Relaxed surfaces of Cs4KHg3F12 (Im-3m)

Miller indices refer to the conventional cell with roughly a = 9.4 Å. A slab's termination, or an adsorbate's site, needn't be the most stable one. Unless it was free, the lattice is the bulk crystal's, which may come from another functional.

A (100) slab (12 Cs, 36 F, 9 Hg and 3 K atoms, net moment 2.9 μB), relaxed in r2SCAN with the first 20 atoms held:
60
Lattice="9.2689 0 0 0 9.2689 0 0 0 28.16" pbc="T T F"
F 4.634 4.634 12.824
F 4.634 0 13.018
Cs 2.317 2.317 13.018
Cs 6.952 2.317 13.018
F 0 4.634 13.018
Cs 2.317 6.952 13.018
Cs 6.952 6.952 13.018
F 0 0 13.212
Hg 0 0 15.336
F 2.317 0 15.336
Hg 4.634 0 15.336
F 6.952 0 15.336
F 4.634 2.123 15.336
F 0 2.317 15.336
Hg 0 4.634 15.336
F 2.123 4.634 15.336
K 4.634 4.634 15.336
F 7.146 4.634 15.336
F 0 6.952 15.336
F 4.634 7.146 15.336
F 0 0 8.215
F 4.634 0 8.477
F 0 4.634 8.477
Cs 2.234 2.234 8.632
Cs 7.035 2.234 8.632
F 4.634 4.634 8.55
Cs 2.234 7.035 8.632
Cs 7.035 7.035 8.632
K 0 0 10.709
Hg 4.634 0 10.721
F 4.634 2.325 10.706
Hg 0 4.634 10.721
F 2.325 4.634 10.706
Hg 4.634 4.634 10.683
F 6.944 4.634 10.706
F 4.634 6.944 10.706
F 2.48 0 10.78
F 6.789 0 10.78
F 0 2.48 10.78
F 0 6.789 10.78
F 0 0 17.493
F 4.634 0 17.626
F 0 4.634 17.626
Cs 2.352 2.352 17.672
Cs 6.917 2.352 17.672
F 4.634 4.634 17.742
Cs 2.352 6.917 17.672
Cs 6.917 6.917 17.672
F 2.613 0 19.989
Hg 4.634 0 19.998
F 6.656 0 19.989
F 4.634 2.508 19.995
F 0 2.613 19.989
Hg 0 4.634 19.998
F 2.508 4.634 19.995
Hg 4.634 4.634 20.009
F 6.761 4.634 19.995
F 0 6.656 19.989
F 4.634 6.761 19.995
K 0 0 20.153

A (100) slab (12 Cs, 36 F, 9 Hg and 3 K atoms, net moment 2.9 μB), relaxed in r2SCAN:
60
Lattice="9.2689 0 0 0 9.2689 0 0 0 30.2834" pbc="T T F"
F 0 4.634 8.416
Cs 6.943 2.788 8.467
F 4.634 4.634 8.458
Cs 2.325 6.481 8.467
F 6.728 0.192 10.119
F 2.541 9.077 10.119
K 0 0 10.438
Hg 4.634 0 10.442
F 4.734 2.282 10.55
Hg 0 4.634 10.597
Hg 4.634 4.634 10.554
F 4.534 6.987 10.55
F 9.084 2.497 10.662
F 0.185 6.772 10.662
F 6.93 4.603 10.756
F 2.339 4.666 10.756
F 4.634 4.634 12.654
F 4.634 0 12.772
Cs 2.332 2.289 12.794
F 0 4.634 12.836
Cs 6.936 6.98 12.794
Cs 6.921 2.279 12.883
Cs 2.348 6.99 12.883
F 0 0 12.971
Hg 0 0 15.142
F 2.312 0 15.142
Hg 4.634 0 15.142
F 6.957 0 15.142
F 4.634 2.13 15.142
F 0 2.307 15.142
Hg 0 4.634 15.142
F 2.107 4.634 15.142
K 4.634 4.634 15.142
F 7.162 4.634 15.142
F 0 6.962 15.142
F 4.634 7.139 15.142
F 0 0 17.312
Cs 2.348 2.279 17.4
F 0 4.634 17.448
Cs 6.921 6.99 17.4
F 4.634 0 17.512
Cs 6.936 2.289 17.489
Cs 2.332 6.98 17.489
F 4.634 4.634 17.63
F 2.339 4.603 19.528
F 6.93 4.666 19.528
F 0.185 2.497 19.621
F 9.084 6.772 19.621
F 4.534 2.282 19.733
Hg 0 4.634 19.686
Hg 4.634 4.634 19.73
F 4.734 6.987 19.733
K 0 0 19.845
Hg 4.634 0 19.841
F 2.541 0.192 20.165
F 6.728 9.077 20.165
Cs 2.325 2.788 21.817
F 4.634 4.634 21.825
Cs 6.943 6.481 21.817
F 0 4.634 21.867

A (110) slab (8 Cs, 24 F, 6 Hg and 2 K atoms, net moment 1.8 μB), relaxed in r2SCAN with the first 16 atoms held:
40
Lattice="8.0271 0 0 -2.6757 7.568 0 0 0 29.4882" pbc="T T F"
Hg 0 0 13.106
Cs 4.014 0 13.106
F 1.226 1.734 13.106
Cs -1.338 3.784 13.106
K 2.676 3.784 13.106
F 4.125 5.834 13.106
F 6.689 0.946 14.744
F -1.338 6.622 14.744
F 4.125 2.759 14.881
F 1.226 4.809 14.881
F 4.014 0 16.383
Cs 1.338 1.892 16.383
Hg 5.351 1.892 16.383
F -1.338 3.784 16.383
Hg 0 5.676 16.383
Cs 4.014 5.676 16.383
F 6.566 1.033 8.536
F -1.318 6.608 8.534
F 1.294 4.761 8.62
Cs 1.152 1.892 9.688
Cs 3.952 5.851 9.688
Hg 5.287 1.937 9.836
Hg -0.06 5.719 9.873
F 3.943 0.159 9.989
F 6.515 3.798 9.989
F 3.883 2.931 10.989
F 1.08 4.912 11.425
F -1.311 6.603 11.377
F 6.618 0.996 11.561
F 3.899 2.919 17.887
F 6.545 1.048 18.028
F -1.23 6.546 18.015
F 1.263 4.783 18.263
Cs 4 0.118 19.389
Cs 6.574 3.758 19.389
Hg 2.712 3.759 19.723
K 7.996 0.022 19.784
F 1.163 2.2 19.862
F 3.665 5.739 19.862
F 4.255 2.667 20.833

A (310) slab (16 Cs, 48 F, 12 Hg and 4 K atoms, net moment 3.9 μB), relaxed in r2SCAN with the first 30 atoms held:
80
Lattice="9.2689 0 0 -4.6345 14.6554 0 0 0 27.9204" pbc="T T F"
F 4.634 12.518 12.219
F 0 5.129 12.403
F 0 12.457 12.403
F 4.634 5.313 12.464
Cs 2.317 0 13.135
Cs 6.952 0 13.135
F -2.317 7.328 13.135
Hg 0 7.328 13.135
F 2.317 7.328 13.135
Hg 4.634 7.328 13.135
F 4.634 9.342 13.807
F 0 2.198 13.868
F 0 9.526 13.868
F 4.634 2.137 14.052
Cs 2.317 4.397 14.601
Cs 6.952 4.397 14.601
F -2.123 11.724 14.601
Hg 0 11.724 14.601
F 2.123 11.724 14.601
K 4.634 11.724 14.601
F 0 6.656 15.15
F 4.634 6.595 15.334
F 0 13.923 15.334
F 4.634 14.107 15.395
Hg 0 1.466 16.067
F 2.317 1.466 16.067
Hg 4.634 1.466 16.067
F 6.952 1.466 16.067
Cs -2.317 8.793 16.067
Cs 2.317 8.793 16.067
F 4.634 14.256 8.371
F -2.6 8.535 8.568
F 2.6 8.535 8.568
K 0 8.867 8.671
Hg 4.634 8.808 8.758
Cs 2.184 1.564 9.009
Cs 7.085 1.564 9.009
F 4.634 3.873 9.333
F 0 3.639 9.545
F 0 11.096 9.67
F 4.634 10.871 9.761
Hg 0 13.132 10.191
Hg 4.634 13.175 10.173
F -2.273 13.323 10.266
F 2.273 13.323 10.266
F 4.634 0.585 10.427
Cs 2.414 5.709 10.357
Cs 6.855 5.709 10.357
F 4.634 7.827 10.867
F 0 7.916 11.036
F 0 0.745 11.075
K 4.634 2.891 11.622
Hg 0 2.948 11.707
Cs -2.324 10.303 11.712
Cs 2.324 10.303 11.712
F 2.164 2.907 11.758
F 7.105 2.907 11.758
F 4.634 3.665 16.616
F 0 3.541 16.762
F 0 10.909 16.751
F 4.634 10.903 16.857
F 2.509 5.805 17.386
F 6.76 5.805 17.386
Hg 4.634 5.864 17.511
K 0 5.996 17.604
Cs -2.375 13.111 17.637
Cs 2.375 13.111 17.637
F 4.634 0.893 18.112
F 0 0.916 18.215
F 4.634 8.169 18.248
F 0 8.332 18.488
Cs 2.422 2.881 18.703
Cs 6.846 2.881 18.703
F -2.533 10.127 18.986
F 2.533 10.127 18.986
Hg 4.634 10.123 18.995
Hg 0 10.261 19.046
F 4.634 4.711 19.358
F 0 12.189 19.547
F 4.634 12.061 19.657

A (210) slab (20 Cs, 60 F, 15 Hg and 5 K atoms, net moment 4.9 μB), relaxed in r2SCAN with the first 30 atoms held:
100
Lattice="9.2689 0 0 0 20.7259 0 0 0 26.743" pbc="T T F"
F 4.634 0.95 11.472
F 4.634 8.117 12.248
Cs 2.317 3.109 12.335
Cs 6.952 3.109 12.335
F 0 8.29 12.335
Cs 2.317 13.472 12.335
Cs 6.952 13.472 12.335
F 4.634 18.653 12.335
F 0 18.827 12.422
F 0 5.268 13.198
Hg 0 0 13.371
F 2.317 0 13.371
Hg 4.634 0 13.371
F 6.952 0 13.371
F 4.634 5.181 13.371
Hg 0 10.363 13.371
F 2.123 10.363 13.371
K 4.634 10.363 13.371
F 7.146 10.363 13.371
F 4.634 15.544 13.371
F 0 15.458 13.545
F 0 1.899 14.321
F 4.634 2.073 14.408
Cs 2.317 7.254 14.408
Cs 6.952 7.254 14.408
F 0 12.436 14.408
Cs 2.317 17.617 14.408
Cs 6.952 17.617 14.408
F 4.634 12.609 14.494
F 4.634 19.776 15.271
F 4.633 10.667 8.426
Cs 2.274 16.019 8.379
Cs 7.002 5.442 8.54
F 0.023 10.538 8.481
F 7.212 2.177 8.741
F 2.583 12.845 8.883
F 2.015 1.757 9.041
K 4.591 2.053 9.21
Hg 9.245 2.071 9.172
Hg 0.057 12.41 9.164
Hg 4.665 12.57 9.194
F 0.341 18.018 9.216
F 6.783 12.5 9.304
F 4.872 7.201 9.422
F 4.439 17.783 9.404
F 9.146 7.211 9.481
F 0.162 14.326 9.79
F 4.632 14.522 9.964
Cs 2.391 9.206 10.132
F 9.077 4.085 10.258
Cs 6.93 9.426 10.27
F 4.801 4.198 10.411
Cs 7.086 19.37 10.352
Cs 2.282 19.616 10.487
F 9.124 0.904 11.135
K 9.226 16.506 11.177
Hg 0.037 6.212 11.313
Hg 4.638 6.173 11.333
F 4.534 11.7 11.289
Hg 4.643 16.58 11.276
F 6.984 6.149 11.402
F 0.006 11.566 11.377
F 2.506 16.432 11.372
F 2.326 6.154 11.461
F 6.749 16.549 11.516
F 6.749 4.176 15.227
F 2.326 14.572 15.282
F 6.984 14.577 15.341
F 2.506 4.294 15.371
F 0.006 9.16 15.366
Hg 0.037 14.514 15.43
Hg 4.638 14.553 15.41
Hg 4.643 4.146 15.467
F 4.534 9.026 15.453
K 9.226 4.219 15.566
F 9.124 19.822 15.608
Cs 2.282 1.11 16.255
F 4.801 16.527 16.332
Cs 7.086 1.356 16.391
Cs 6.93 11.3 16.473
F 9.077 16.641 16.485
Cs 2.391 11.52 16.611
F 4.632 6.204 16.779
F 0.162 6.4 16.953
F 4.439 2.942 17.338
F 4.872 13.525 17.321
F 9.146 13.515 17.262
F 6.783 8.226 17.439
F 0.341 2.708 17.527
Hg 4.665 8.156 17.549
K 4.591 18.673 17.533
Hg 0.057 8.316 17.578
Hg 9.245 18.654 17.57
F 2.015 18.969 17.702
F 2.583 7.881 17.86
F 7.212 18.549 18.002
Cs 7.002 15.284 18.203
F 4.633 10.059 18.317
F 0.023 10.188 18.262
Cs 2.274 4.707 18.364
